Relaxed structures from a DFT study of these cases:
- dicarbonyl(cyclopentadienyl)cobalt adsorbed on a full inhibitor layer of (dimethylamino)trimethylsilane (bound by SiMe3(NMe2) → SiC5H14N* + ½ H2; 1.9 per nm²) on bare Ru(0001)
- the reaction CoCp(CO)2 → C7H4CoO2* + H* (by C-H scission; CoCp(CO)2 = dicarbonyl(cyclopentadienyl)cobalt) at a full inhibitor layer of (dimethylamino)trimethylsilane (bound by SiMe3(NMe2) → SiC5H14N* + ½ H2; 1.9 per nm²) on bare Ru(0001)
- the reaction CoCp(CO)2 → CoCp(CO)2* (between the inhibitors; CoCp(CO)2 = dicarbonyl(cyclopentadienyl)cobalt) at a full inhibitor layer of (dimethylamino)trimethylsilane (bound by SiMe3(NMe2) → SiC5H14N* + ½ H2; 1.9 per nm²) on bare Ru(0001)
- the reaction CoCp(CO)2 → Co(C5H5)(CO)* + CO* (CoCp(CO)2 = dicarbonyl(cyclopentadienyl)cobalt) at a full inhibitor layer of (dimethylamino)trimethylsilane (bound by SiMe3(NMe2) → SiC5H14N* + ½ H2; 1.9 per nm²) on bare Ru(0001)
- the reaction [C5H14NSi]* + CoCp(CO)2 → C5H5* + [C5H14NSi]Co(CO)2* (CoCp(CO)2 = dicarbonyl(cyclopentadienyl)cobalt) at a full inhibitor layer of (dimethylamino)trimethylsilane (bound by SiMe3(NMe2) → SiC5H14N* + ½ H2; 1.9 per nm²) on bare Ru(0001)
- the reaction CoCp(CO)2 → Co(C5H5)(CO)* + CO* (CoCp(CO)2 = dicarbonyl(cyclopentadienyl)cobalt) at a full inhibitor layer of (dimethylamino)trimethylsilane (bound by SiMe3(NMe2) → SiC5H14N* + ½ H2; 1.9 per nm²), less one molecule per cell, on bare Ru(0001)

They can include metastable forms and reference structures, such as a clean host or a free molecule. Learned potentials proposed many of the starting structures, and made any amorphous part.

A slab (C22CoH47N3O2Ru100Si3), relaxed in r2SCAN+rVV10 with the first 50 atoms held:
178
Lattice="13.485 0 0 -6.7425 11.6784 0 0 0 27.5" pbc="T T F"
Ru 0 1.557 6
Ru 2.697 1.557 6
Ru 5.394 1.557 6
Ru 8.091 1.557 6
Ru 10.788 1.557 6
Ru -1.349 3.893 6
Ru 1.348 3.893 6
Ru 4.045 3.893 6
Ru 6.742 3.893 6
Ru 9.439 3.893 6
Ru -2.697 6.229 6
Ru 0 6.229 6
Ru 2.697 6.229 6
Ru 5.394 6.229 6
Ru 8.091 6.229 6
Ru -4.046 8.564 6
Ru -1.349 8.564 6
Ru 1.348 8.564 6
Ru 4.045 8.564 6
Ru 6.742 8.564 6
Ru -5.394 10.9 6
Ru -2.697 10.9 6
Ru 0 10.9 6
Ru 2.697 10.9 6
Ru 5.394 10.9 6
Ru 1.348 0.779 8.126
Ru 4.045 0.779 8.126
Ru 6.742 0.779 8.126
Ru 9.439 0.779 8.126
Ru 12.136 0.779 8.126
Ru 0 3.114 8.126
Ru 2.697 3.114 8.126
Ru 5.394 3.114 8.126
Ru 8.091 3.114 8.126
Ru 10.788 3.114 8.126
Ru -1.349 5.45 8.126
Ru 1.348 5.45 8.126
Ru 4.045 5.45 8.126
Ru 6.742 5.45 8.126
Ru 9.439 5.45 8.126
Ru -2.697 7.786 8.126
Ru 0 7.786 8.126
Ru 2.697 7.786 8.126
Ru 5.394 7.786 8.126
Ru 8.091 7.786 8.126
Ru -4.046 10.121 8.126
Ru -1.349 10.121 8.126
Ru 1.348 10.121 8.126
Ru 4.045 10.121 8.126
Ru 6.742 10.121 8.126
Ru 0.002 1.568 10.248
Ru 2.694 1.563 10.247
Ru 4.052 3.901 10.248
Ru 0.003 6.22 10.249
Ru 4.036 8.566 10.247
Ru 6.738 8.561 10.25
Ru 0.011 10.891 10.249
Ru 5.398 1.563 10.254
Ru 8.09 1.562 10.251
Ru 10.784 1.553 10.25
Ru -1.335 3.891 10.256
Ru 1.343 3.889 10.259
Ru 6.74 3.904 10.256
Ru 9.443 3.892 10.251
Ru -2.693 6.222 10.255
Ru 2.696 6.228 10.257
Ru 5.4 6.225 10.261
Ru 8.079 6.227 10.25
Ru -4.058 8.555 10.252
Ru -1.342 8.562 10.251
Ru 1.347 8.572 10.262
Ru -5.396 10.914 10.252
Ru -2.684 10.894 10.251
Ru 2.688 10.891 10.258
Ru 5.387 10.9 10.255
Ru 1.346 0.745 12.329
Ru 4.062 0.8 12.279
Ru 6.733 0.819 12.278
Ru 9.462 0.795 12.29
Ru 12.105 0.752 12.276
Ru 2.732 3.129 12.307
Ru 5.397 3.094 12.29
Ru 8.1 3.087 12.291
Ru 10.764 3.123 12.29
Ru 9.479 5.433 12.277
Ru -1.367 5.455 12.29
Ru 1.374 5.466 12.292
Ru 4.016 5.461 12.292
Ru 0.004 7.749 12.311
Ru -2.684 7.761 12.282
Ru 2.706 7.756 12.29
Ru 5.366 7.802 12.309
Ru 8.125 7.793 12.334
Ru -4.046 10.123 12.277
Ru -1.375 10.139 12.33
Ru 4.06 10.131 12.291
Ru 6.72 10.123 12.283
Ru -0.005 3.101 12.395
Ru 6.757 5.443 12.399
Ru 1.345 10.137 12.4
C 1.312 0.299 14.423
C 8.53 7.939 14.433
C -1.732 10.357 14.43
H 3.019 3.519 14.509
H 0.247 7.283 14.473
H 4.878 7.864 14.479
H 9.086 0.449 14.7
N -0.092 2.982 14.675
H 11.27 3.025 14.678
H 7.895 3.539 14.668
N 6.884 5.405 14.696
H -3.982 7.509 14.723
N 1.288 10.285 14.693
H -6.271 11.33 14.717
H -1.88 11.406 14.731
H 7.316 0.611 14.764
H 11.978 1.392 14.774
H 8.962 4.953 14.834
H -4.959 8.985 14.777
H -2.621 9.798 14.762
H -4.507 11.479 14.759
H 5.536 3.797 14.886
H 0.93 4.826 14.905
H -0.84 4.94 14.893
H 4.772 5.394 14.914
H 2.412 8.504 14.938
H 3.367 9.998 14.901
C 8.165 0.013 15.119
C -1.391 2.431 15.106
C 7.994 4.534 15.131
C 0.01 4.343 15.243
C 5.644 4.826 15.248
Si 1.221 1.9 15.332
Si 7.166 7.09 15.33
C 2.435 9.547 15.262
Si -0.293 9.637 15.321
C 2.813 2.873 15.382
C -0.21 7.775 15.353
C 5.537 7.999 15.357
H 5.719 9.074 15.449
H 3.658 2.184 15.467
H -1.22 7.366 15.454
H 8.225 0.092 16.213
H 12.006 2.465 16.198
H 7.983 4.396 16.22
H 0.382 7.44 16.212
H 4.941 7.678 16.219
H 2.818 3.538 16.253
H -0.016 4.321 16.342
H 5.669 4.808 16.35
H 2.435 9.594 16.362
C 0.798 1.567 17.14
C -0.394 10.132 17.143
C 7.625 6.917 17.154
H -0.031 0.866 17.252
H 8.583 6.418 17.314
H -0.602 11.196 17.271
O 10.818 0.298 17.421
O 10.759 4.58 17.418
H 1.677 1.109 17.605
H 6.523 2.155 17.569
H 7.712 7.928 17.564
H -1.228 9.583 17.59
H 0.563 2.469 17.713
H 6.853 6.407 17.739
H 0.504 9.877 17.714
C 10.188 1.166 17.84
C 10.151 3.698 17.839
C 7.126 2.271 18.456
Co 9.211 2.417 18.49
H 7.313 4.481 18.676
H 7.619 0.171 19.027
C 7.539 3.492 19.041
C 7.71 1.227 19.229
C 8.33 3.202 20.211
C 8.428 1.806 20.331
H 8.789 3.936 20.854
H 8.974 1.261 21.084

A slab (C22CoH47N3O2Ru100Si3), relaxed in r2SCAN+rVV10 with the first 50 atoms held:
178
Lattice="13.485 0 0 -6.7425 11.6784 0 0 0 27.5" pbc="T T F"
Ru 0 1.557 6
Ru 2.697 1.557 6
Ru 5.394 1.557 6
Ru 8.091 1.557 6
Ru 10.788 1.557 6
Ru -1.349 3.893 6
Ru 1.348 3.893 6
Ru 4.045 3.893 6
Ru 6.742 3.893 6
Ru 9.439 3.893 6
Ru -2.697 6.229 6
Ru 0 6.229 6
Ru 2.697 6.229 6
Ru 5.394 6.229 6
Ru 8.091 6.229 6
Ru -4.046 8.564 6
Ru -1.349 8.564 6
Ru 1.348 8.564 6
Ru 4.045 8.564 6
Ru 6.742 8.564 6
Ru -5.394 10.9 6
Ru -2.697 10.9 6
Ru 0 10.9 6
Ru 2.697 10.9 6
Ru 5.394 10.9 6
Ru 1.348 0.779 8.126
Ru 4.045 0.779 8.126
Ru 6.742 0.779 8.126
Ru 9.439 0.779 8.126
Ru 12.136 0.779 8.126
Ru 0 3.114 8.126
Ru 2.697 3.114 8.126
Ru 5.394 3.114 8.126
Ru 8.091 3.114 8.126
Ru 10.788 3.114 8.126
Ru -1.349 5.45 8.126
Ru 1.348 5.45 8.126
Ru 4.045 5.45 8.126
Ru 6.742 5.45 8.126
Ru 9.439 5.45 8.126
Ru -2.697 7.786 8.126
Ru 0 7.786 8.126
Ru 2.697 7.786 8.126
Ru 5.394 7.786 8.126
Ru 8.091 7.786 8.126
Ru -4.046 10.121 8.126
Ru -1.349 10.121 8.126
Ru 1.348 10.121 8.126
Ru 4.045 10.121 8.126
Ru 6.742 10.121 8.126
Ru 2.694 1.565 10.239
Ru 5.398 1.569 10.246
Ru 4.047 3.892 10.248
Ru -2.688 6.22 10.246
Ru -1.339 8.56 10.239
Ru 4.045 8.568 10.249
Ru 6.735 8.559 10.242
Ru 5.384 10.896 10.246
Ru 0.008 1.567 10.251
Ru 8.095 1.559 10.251
Ru 10.782 1.56 10.252
Ru -1.338 3.887 10.254
Ru 1.349 3.886 10.258
Ru 6.743 3.903 10.255
Ru 9.441 3.888 10.25
Ru -0.002 6.228 10.251
Ru 2.697 6.228 10.256
Ru 5.402 6.232 10.259
Ru 8.078 6.23 10.252
Ru -4.058 8.57 10.253
Ru 1.342 8.569 10.261
Ru -5.382 10.908 10.253
Ru -2.696 10.885 10.252
Ru 0.007 10.887 10.252
Ru 2.688 10.895 10.255
Ru 1.306 0.757 12.339
Ru 4.037 0.77 12.299
Ru 6.723 0.799 12.298
Ru 9.448 0.805 12.294
Ru 12.13 0.752 12.297
Ru 2.724 3.118 12.292
Ru 5.363 3.129 12.286
Ru 8.112 3.093 12.293
Ru 10.762 3.108 12.294
Ru 4.026 5.443 12.292
Ru -1.318 5.465 12.287
Ru 1.355 5.474 12.293
Ru 9.468 5.454 12.297
Ru -2.694 7.798 12.298
Ru -0.004 7.761 12.295
Ru 2.715 7.768 12.292
Ru 5.372 7.806 12.293
Ru 8.137 7.757 12.341
Ru -4.046 10.119 12.3
Ru 4.049 10.089 12.287
Ru 6.757 10.112 12.301
Ru -1.348 10.168 12.337
Ru 0.018 3.149 12.405
Ru 6.704 5.443 12.406
Ru 1.379 10.094 12.413
C 0.039 0.251 14.04
C -1.165 11.513 14.036
C 9.198 6.907 14.051
H 12.386 0.482 14.157
H 6.35 0.698 14.163
H 9.569 5.809 14.165
H 4.661 0.288 14.471
H -3.438 7.476 14.485
H 6.847 10.908 14.476
N 0.078 3.142 14.734
N 6.705 5.461 14.742
H 6.483 3.365 14.815
H 8.167 3.917 14.846
H -1.572 4.452 14.824
N 1.339 10.112 14.753
H 8.625 0.491 14.872
H 11.48 2.735 14.863
H 2.003 4.025 14.924
H 4.691 4.862 14.923
H 0.652 5.166 14.888
H -1.111 7.989 14.919
H 6.169 8.651 14.946
H 3.237 11.029 14.854
H 3.068 1.935 14.989
H 4.932 6.614 14.955
H 1.282 7.999 14.97
H 2.901 8.711 14.96
C -1.28 3.471 15.219
C 7.158 4.134 15.21
C 2.224 11.195 15.237
Si 0.614 1.496 15.3
C 0.98 4.188 15.264
C 5.346 5.662 15.29
Si 7.819 6.788 15.294
C 1.872 8.85 15.313
Si -0.38 10.372 15.285
C 6.875 8.339 15.72
C -1.219 8.756 15.691
C 2.425 1.487 15.751
H -2.29 8.963 15.795
H 7.608 9.146 15.834
H 2.73 0.439 15.858
H -1.315 3.507 16.316
H 7.155 4.076 16.307
H 2.261 11.213 16.335
H 0.952 4.21 16.365
H 5.357 5.631 16.392
H 1.88 8.881 16.414
O 9.595 2.464 16.572
H -0.855 8.365 16.647
H 2.592 1.988 16.71
H 6.345 8.227 16.671
H 6.784 0.634 16.844
H 12.115 1.015 16.763
H 9.219 5.36 16.829
C -0.293 1.122 16.908
C 8.574 6.236 16.934
C -0.354 11.297 16.926
H 0.082 0.171 17.3
H 9.186 7.055 17.324
H -1.388 11.375 17.282
C 9.211 2.271 17.64
H -0.127 1.881 17.678
H 7.808 6.016 17.685
H 0.218 10.777 17.7
H 6.554 3.795 18.59
C 9.247 0.37 19.21
Co 8.624 1.966 19.219
O 2.909 10.971 19.19
C 7.095 3.36 19.416
H 8.844 4.753 19.63
H 5.893 1.557 19.92
C 8.322 3.874 19.976
C 6.745 2.189 20.113
C 8.723 3.02 21.024
C 7.772 1.953 21.082
H 9.602 3.124 21.638
H 7.815 1.112 21.758

A slab (C15H42N3Ru100Si3), relaxed in r2SCAN+rVV10 with the first 50 atoms held:
163
Lattice="13.485 0 0 -6.7425 11.6784 0 0 0 25" pbc="T T F"
Ru 0 1.557 6
Ru 2.697 1.557 6
Ru 5.394 1.557 6
Ru 8.091 1.557 6
Ru 10.788 1.557 6
Ru -1.349 3.893 6
Ru 1.348 3.893 6
Ru 4.045 3.893 6
Ru 6.742 3.893 6
Ru 9.439 3.893 6
Ru -2.697 6.229 6
Ru 0 6.229 6
Ru 2.697 6.229 6
Ru 5.394 6.229 6
Ru 8.091 6.229 6
Ru -4.046 8.564 6
Ru -1.349 8.564 6
Ru 1.348 8.564 6
Ru 4.045 8.564 6
Ru 6.742 8.564 6
Ru -5.394 10.9 6
Ru -2.697 10.9 6
Ru 0 10.9 6
Ru 2.697 10.9 6
Ru 5.394 10.9 6
Ru 1.348 0.779 8.126
Ru 4.045 0.779 8.126
Ru 6.742 0.779 8.126
Ru 9.439 0.779 8.126
Ru 12.136 0.779 8.126
Ru 0 3.114 8.126
Ru 2.697 3.114 8.126
Ru 5.394 3.114 8.126
Ru 8.091 3.114 8.126
Ru 10.788 3.114 8.126
Ru -1.349 5.45 8.126
Ru 1.348 5.45 8.126
Ru 4.045 5.45 8.126
Ru 6.742 5.45 8.126
Ru 9.439 5.45 8.126
Ru -2.697 7.786 8.126
Ru 0 7.786 8.126
Ru 2.697 7.786 8.126
Ru 5.394 7.786 8.126
Ru 8.091 7.786 8.126
Ru -4.046 10.121 8.126
Ru -1.349 10.121 8.126
Ru 1.348 10.121 8.126
Ru 4.045 10.121 8.126
Ru 6.742 10.121 8.126
Ru 2.694 1.566 10.237
Ru 5.399 1.569 10.244
Ru 4.046 3.892 10.249
Ru -2.688 6.221 10.246
Ru -0.001 6.228 10.249
Ru -1.339 8.561 10.241
Ru 4.045 8.567 10.249
Ru 6.735 8.56 10.241
Ru 5.384 10.896 10.246
Ru 0.008 1.568 10.251
Ru 8.095 1.559 10.25
Ru 10.783 1.56 10.253
Ru -1.339 3.888 10.254
Ru 1.348 3.885 10.261
Ru 6.742 3.903 10.255
Ru 9.44 3.888 10.25
Ru 2.698 6.226 10.257
Ru 5.402 6.232 10.261
Ru 8.078 6.23 10.251
Ru -4.057 8.57 10.254
Ru 1.342 8.569 10.261
Ru -5.382 10.908 10.252
Ru -2.695 10.884 10.252
Ru 0.007 10.886 10.252
Ru 2.688 10.895 10.255
Ru 12.13 0.75 12.299
Ru 1.308 0.758 12.337
Ru 4.035 0.772 12.294
Ru 6.723 0.797 12.298
Ru 9.448 0.805 12.294
Ru 2.721 3.119 12.294
Ru 5.362 3.128 12.285
Ru 8.111 3.093 12.293
Ru 10.759 3.109 12.292
Ru 4.027 5.442 12.294
Ru -1.317 5.467 12.287
Ru 1.356 5.472 12.295
Ru 9.469 5.456 12.297
Ru -2.697 7.798 12.302
Ru -0.005 7.76 12.295
Ru 2.716 7.766 12.292
Ru 5.373 7.805 12.294
Ru 8.135 7.759 12.339
Ru -4.045 10.121 12.3
Ru 4.05 10.088 12.286
Ru 6.759 10.114 12.301
Ru -1.346 10.17 12.34
Ru 0.006 3.151 12.41
Ru 6.709 5.44 12.408
Ru 1.381 10.091 12.411
C 0.059 0.253 14.041
C 9.205 6.918 14.042
C -1.146 11.512 14.045
H 12.408 0.485 14.163
H 6.36 0.707 14.161
H 9.572 5.818 14.161
H 4.678 0.283 14.479
H -3.428 7.486 14.477
H 6.87 10.913 14.481
N -0.002 3.127 14.746
N 6.733 5.449 14.748
H 6.56 3.348 14.818
H -1.76 4.287 14.826
N 1.359 10.092 14.751
H 3.29 10.933 14.847
H 8.724 0.446 14.862
H 3.067 2.098 14.9
H 11.441 2.541 14.888
H 8.229 3.939 14.865
H 1.842 4.168 14.937
H 4.729 4.815 14.927
H 2.874 8.636 14.93
H 6.139 8.629 14.936
H 0.396 5.187 14.955
H 4.94 6.57 14.963
H -1.132 8.026 14.96
H 1.233 7.98 14.953
C -1.383 3.342 15.233
C 7.211 4.131 15.223
C 2.285 11.14 15.234
Si 0.647 1.515 15.283
C 0.815 4.233 15.296
C 5.37 5.625 15.296
Si 7.827 6.795 15.293
C 1.855 8.807 15.295
Si -0.35 10.393 15.302
C 2.466 1.623 15.682
C 6.858 8.335 15.706
C -1.22 8.799 15.728
H 2.838 0.6 15.802
H -2.285 9.032 15.833
H 7.579 9.154 15.805
H -1.413 3.392 16.33
H 7.195 4.073 16.319
H 2.325 11.161 16.331
H 0.805 4.22 16.397
H 5.38 5.587 16.397
H 1.874 8.828 16.396
H 2.621 2.152 16.628
H 6.341 8.221 16.663
H -0.864 8.405 16.685
H 6.88 0.669 16.811
H 12.24 0.914 16.827
H 9.281 5.423 16.824
C -0.17 1.082 16.925
C 8.603 6.274 16.928
C -0.275 11.342 16.926
H 0.273 0.151 17.292
H 9.19 7.114 17.314
H -1.297 11.449 17.303
H -0.011 1.842 17.695
H 7.857 6.023 17.688
H 0.301 10.823 17.698

A slab (C22CoH47N3O2Ru100Si3), relaxed in r2SCAN+rVV10 with the first 50 atoms held:
178
Lattice="13.485 0 0 -6.7425 11.6784 0 0 0 27.5" pbc="T T F"
Ru 0 1.557 6
Ru 2.697 1.557 6
Ru 5.394 1.557 6
Ru 8.091 1.557 6
Ru 10.788 1.557 6
Ru -1.349 3.893 6
Ru 1.348 3.893 6
Ru 4.045 3.893 6
Ru 6.742 3.893 6
Ru 9.439 3.893 6
Ru -2.697 6.229 6
Ru 0 6.229 6
Ru 2.697 6.229 6
Ru 5.394 6.229 6
Ru 8.091 6.229 6
Ru -4.046 8.564 6
Ru -1.349 8.564 6
Ru 1.348 8.564 6
Ru 4.045 8.564 6
Ru 6.742 8.564 6
Ru -5.394 10.9 6
Ru -2.697 10.9 6
Ru 0 10.9 6
Ru 2.697 10.9 6
Ru 5.394 10.9 6
Ru 1.348 0.779 8.126
Ru 4.045 0.779 8.126
Ru 6.742 0.779 8.126
Ru 9.439 0.779 8.126
Ru 12.136 0.779 8.126
Ru 0 3.114 8.126
Ru 2.697 3.114 8.126
Ru 5.394 3.114 8.126
Ru 8.091 3.114 8.126
Ru 10.788 3.114 8.126
Ru -1.349 5.45 8.126
Ru 1.348 5.45 8.126
Ru 4.045 5.45 8.126
Ru 6.742 5.45 8.126
Ru 9.439 5.45 8.126
Ru -2.697 7.786 8.126
Ru 0 7.786 8.126
Ru 2.697 7.786 8.126
Ru 5.394 7.786 8.126
Ru 8.091 7.786 8.126
Ru -4.046 10.121 8.126
Ru -1.349 10.121 8.126
Ru 1.348 10.121 8.126
Ru 4.045 10.121 8.126
Ru 6.742 10.121 8.126
Ru 2.696 1.558 10.24
Ru 5.386 1.563 10.243
Ru 8.106 1.552 10.241
Ru 0.002 6.229 10.244
Ru 6.727 8.547 10.243
Ru 4.047 8.559 10.237
Ru -2.679 10.895 10.23
Ru 0.009 10.888 10.237
Ru 2.692 10.885 10.216
Ru 5.374 10.898 10.237
Ru 0.016 1.578 10.26
Ru 10.776 1.558 10.259
Ru -1.341 3.889 10.261
Ru 1.349 3.894 10.255
Ru 4.046 3.905 10.26
Ru 6.747 3.887 10.254
Ru 9.438 3.888 10.255
Ru -2.697 6.226 10.254
Ru 2.699 6.229 10.265
Ru 5.397 6.226 10.261
Ru 8.089 6.231 10.254
Ru -4.046 8.557 10.258
Ru -1.347 8.572 10.252
Ru 1.344 8.57 10.251
Ru -5.39 10.911 10.254
Ru 1.285 0.784 12.34
Ru 4.026 0.787 12.297
Ru 12.168 0.79 12.292
Ru 2.727 3.118 12.289
Ru 5.346 3.126 12.284
Ru 8.112 3.103 12.277
Ru 10.78 3.136 12.283
Ru 4.034 5.444 12.302
Ru 9.466 5.436 12.288
Ru -1.35 5.475 12.277
Ru 1.355 5.489 12.291
Ru -2.683 7.752 12.289
Ru 0.005 7.796 12.291
Ru 2.701 7.793 12.306
Ru 8.064 7.802 12.31
Ru -4.019 10.132 12.299
Ru 1.314 10.103 12.321
Ru 4.052 10.117 12.301
Ru 6.729 10.117 12.262
Ru 6.713 0.806 12.403
Ru 0.023 3.183 12.4
Ru 6.789 5.39 12.381
Ru 5.429 7.784 12.355
Ru -1.378 10.097 12.396
Ru 9.455 0.776 12.452
C 0.116 0.461 14.143
H -3.794 10.361 14.127
H 12.462 0.601 14.218
C 6.483 0.924 14.229
H 7.69 7.897 14.217
C 6.544 8.013 14.182
C -2.63 10.498 14.151
Co 2.749 10.73 14.319
C 9.549 0.986 14.384
H -2.556 11.57 14.444
H 9.135 4.712 14.496
H 2.582 7.853 14.616
H 6.414 9.008 14.63
H 6.998 11.146 14.606
N 0.05 3.379 14.705
H -1.628 4.658 14.73
N 7.094 5.257 14.685
H 0.575 5.425 14.735
H 3.798 5.778 14.662
H -2.701 7.296 14.655
H 7.409 3.189 14.845
H 5.694 3.663 14.815
H 3.066 2.295 14.894
H 11.458 2.932 14.874
H 1.954 4.313 14.862
H 8.857 6.435 14.894
C 8.509 5.42 15.074
C 2.59 8.819 15.119
C -1.314 3.703 15.172
C 6.686 3.933 15.187
C 0.924 4.477 15.172
H -1.062 7.537 15.219
H 0.415 9.369 15.176
O 9.579 1.742 15.304
Si 0.64 1.783 15.341
Si 6.102 6.611 15.337
O 6.309 1.027 15.375
C -2.108 7.701 15.49
C 1.433 9.589 15.452
C 4.359 5.995 15.582
H 4.756 9.163 15.583
C 2.461 1.894 15.713
C 3.733 9.485 15.663
Si -2.518 9.498 15.775
H 2.818 0.879 15.898
H -5.016 9.19 15.873
H 8.656 5.176 16.135
H 4.396 5.078 16.178
H 3.788 6.73 16.152
C 1.858 10.704 16.211
H -1.346 3.802 16.265
H 6.684 3.903 16.287
H 0.884 4.574 16.268
C 3.277 10.643 16.338
H -2.343 7.098 16.374
C -4.244 9.601 16.529
H 2.644 2.482 16.618
H 1.219 11.494 16.57
H -4.52 10.636 16.746
H 3.897 11.379 16.826
H 12.183 1.407 16.867
H 4.525 0.36 16.981
C -0.219 1.477 16.983
N -1.397 10.1 16.953
C 6.682 6.977 17.088
H 7.732 7.261 17.147
H -0.363 8.296 17.309
H 0.136 0.529 17.399
H 6.097 7.807 17.497
H -4.278 9.055 17.477
C -1.724 11.334 17.647
H -0.007 2.256 17.721
H 6.52 6.118 17.746
C -0.702 9.184 17.84
H 5.932 0.144 18.005
H 0.185 9.673 18.257
H -2.375 11.159 18.519
H -1.33 8.86 18.688

A slab (C22CoH47N3O2Ru100Si3, net moment 1.5 μB), relaxed in r2SCAN+rVV10 with the first 50 atoms held:
178
Lattice="13.485 0 0 -6.7425 11.6784 0 0 0 27.5" pbc="T T F"
Ru 0 1.557 6
Ru 2.697 1.557 6
Ru 5.394 1.557 6
Ru 8.091 1.557 6
Ru 10.788 1.557 6
Ru -1.349 3.893 6
Ru 1.348 3.893 6
Ru 4.045 3.893 6
Ru 6.742 3.893 6
Ru 9.439 3.893 6
Ru -2.697 6.229 6
Ru 0 6.229 6
Ru 2.697 6.229 6
Ru 5.394 6.229 6
Ru 8.091 6.229 6
Ru -4.046 8.564 6
Ru -1.349 8.564 6
Ru 1.348 8.564 6
Ru 4.045 8.564 6
Ru 6.742 8.564 6
Ru -5.394 10.9 6
Ru -2.697 10.9 6
Ru 0 10.9 6
Ru 2.697 10.9 6
Ru 5.394 10.9 6
Ru 1.348 0.779 8.126
Ru 4.045 0.779 8.126
Ru 6.742 0.779 8.126
Ru 9.439 0.779 8.126
Ru 12.136 0.779 8.126
Ru 0 3.114 8.126
Ru 2.697 3.114 8.126
Ru 5.394 3.114 8.126
Ru 8.091 3.114 8.126
Ru 10.788 3.114 8.126
Ru -1.349 5.45 8.126
Ru 1.348 5.45 8.126
Ru 4.045 5.45 8.126
Ru 6.742 5.45 8.126
Ru 9.439 5.45 8.126
Ru -2.697 7.786 8.126
Ru 0 7.786 8.126
Ru 2.697 7.786 8.126
Ru 5.394 7.786 8.126
Ru 8.091 7.786 8.126
Ru -4.046 10.121 8.126
Ru -1.349 10.121 8.126
Ru 1.348 10.121 8.126
Ru 4.045 10.121 8.126
Ru 6.742 10.121 8.126
Ru 2.696 1.558 10.238
Ru 5.389 1.562 10.245
Ru 8.105 1.553 10.236
Ru 0.002 6.23 10.244
Ru 6.727 8.548 10.243
Ru 4.047 8.56 10.235
Ru -2.678 10.894 10.231
Ru 0.01 10.89 10.239
Ru 2.693 10.89 10.225
Ru 5.375 10.899 10.237
Ru 0.015 1.578 10.26
Ru 10.777 1.558 10.254
Ru -1.34 3.89 10.261
Ru 1.349 3.894 10.254
Ru 4.046 3.905 10.259
Ru 6.748 3.887 10.254
Ru 9.439 3.886 10.255
Ru -2.696 6.227 10.254
Ru 2.699 6.233 10.265
Ru 5.397 6.226 10.26
Ru 8.089 6.232 10.254
Ru -4.047 8.556 10.259
Ru -1.347 8.573 10.251
Ru 1.342 8.569 10.254
Ru -5.39 10.911 10.254
Ru 1.288 0.783 12.337
Ru 4.024 0.789 12.294
Ru 12.17 0.788 12.293
Ru 2.726 3.118 12.287
Ru 5.346 3.126 12.284
Ru 8.109 3.105 12.276
Ru 10.784 3.141 12.282
Ru 4.033 5.442 12.301
Ru 9.466 5.434 12.287
Ru -1.35 5.474 12.277
Ru 1.354 5.487 12.29
Ru -2.683 7.751 12.289
Ru 0.005 7.792 12.29
Ru 2.7 7.793 12.301
Ru 8.061 7.803 12.312
Ru -4.019 10.131 12.299
Ru 1.318 10.1 12.321
Ru 4.052 10.106 12.3
Ru 6.733 10.121 12.262
Ru 6.711 0.803 12.411
Ru 0.024 3.181 12.401
Ru 6.786 5.392 12.379
Ru 5.425 7.784 12.352
Ru -1.384 10.095 12.395
Ru 9.461 0.795 12.502
C 0.122 0.448 14.136
H -3.797 10.341 14.13
H 12.47 0.604 14.218
C 6.444 0.931 14.231
H 7.665 7.915 14.223
C 6.519 8.016 14.188
C -2.634 10.473 14.158
Co 2.769 10.76 14.328
C 9.495 1.144 14.364
H 9.126 4.727 14.493
H -2.555 11.541 14.457
H 3.779 5.776 14.649
H -2.696 7.27 14.644
H 2.595 7.879 14.649
H 6.371 9.008 14.635
H 6.996 11.132 14.597
N 0.056 3.362 14.707
N 7.081 5.26 14.681
H 0.567 5.412 14.747
H 7.393 3.191 14.836
H 5.68 3.668 14.809
H -1.636 4.623 14.751
H 3.083 2.292 14.874
H 11.471 2.895 14.889
H 1.954 4.309 14.86
H 8.837 6.445 14.9
C 8.495 5.428 15.074
C -1.308 3.67 15.186
C 6.673 3.935 15.18
C 0.923 4.464 15.177
H -1.062 7.514 15.226
C 2.583 8.834 15.169
H 0.404 9.359 15.175
Si 0.66 1.767 15.333
O 9.494 1.821 15.339
Si 6.082 6.608 15.336
O 6.251 1.039 15.374
C -2.112 7.672 15.488
C 1.413 9.591 15.472
C 4.34 5.987 15.571
C 2.482 1.887 15.695
H 4.734 9.18 15.695
C 3.708 9.502 15.743
Si -2.529 9.466 15.778
H 2.846 0.874 15.878
H -5.024 9.145 15.867
H 8.64 5.178 16.133
H 3.766 6.72 16.143
H 4.374 5.068 16.163
C 1.817 10.717 16.231
H -1.332 3.764 16.28
H 6.671 3.903 16.28
H 0.889 4.554 16.273
H -2.353 7.061 16.364
C 3.227 10.661 16.401
C -4.259 9.567 16.522
H 2.666 2.475 16.599
H 1.166 11.506 16.568
H -4.541 10.604 16.725
H 12.22 1.37 16.88
H 3.829 11.4 16.907
H 4.498 0.323 16.997
C -0.18 1.444 16.982
N -1.415 10.067 16.964
C 6.653 6.964 17.092
H 7.703 7.246 17.159
H -0.38 8.264 17.315
H 0.183 0.493 17.383
H 6.066 7.79 17.504
H -4.294 9.033 17.476
H 0.039 2.216 17.726
H 6.488 6.1 17.742
C -1.745 11.298 17.66
C -0.716 9.151 17.848
H 5.91 0.112 18.016
H 0.174 9.639 18.261
H -2.392 11.118 18.534
H -1.342 8.829 18.698
